Relaxed surfaces of Zr7Te6C3 (P-31m)

Miller indices refer to the conventional cell with roughly a = 6.4 Å, c = 10.3 Å. A slab's termination, or an adsorbate's site, needn't be the most stable one. Unless it was free, the lattice is the bulk crystal's, which may come from another functional.

A (0001) slab (3 C, 6 Te and 7 Zr atoms), relaxed in RPBE with the first 7 atoms held:
16
Lattice="6.3393 0 0 -3.1697 5.49 0 0 0 23.3928" pbc="T T F"
Zr 0 0 6.761
Te 2.315 0 8.011
Te -1.158 2.005 8.011
Te 2.012 3.485 8.011
Zr 4.24 0 10.167
Zr 1.05 1.818 10.167
Zr -2.12 3.672 10.167
C 0 0 11.331
C 3.17 1.83 11.318
C 0 3.66 11.318
Zr 2.112 0 12.544
Zr -1.056 1.829 12.544
Zr 2.113 3.661 12.544
Te 4.227 0 14.648
Te 1.056 1.829 14.648
Te -2.114 3.661 14.648

A (0001) slab with CO added as an adsorbate (4 C, 1 O, 6 Te and 7 Zr atoms), relaxed in RPBE with the first 12 atoms held:
18
Lattice="6.3393 0 0 -3.1697 5.49 0 0 0 23.3928" pbc="T T F"
Te 4.226 0 6.225
Te 1.057 1.83 6.225
Te -2.113 3.66 6.225
Zr 2.112 0 8.334
Zr -1.056 1.829 8.334
Zr 2.114 3.661 8.334
C 0 0 9.53
C 3.17 1.83 9.53
C 0 3.66 9.53
Zr 4.24 0 10.726
Zr 1.05 1.818 10.726
Zr -2.12 3.672 10.726
Te 5.187 1.989 12.858
Te 2.018 3.495 12.859
Te -0.871 5.487 12.857
Zr 3.168 5.487 14.232
C 3.163 5.484 16.472
O 3.16 5.479 17.637
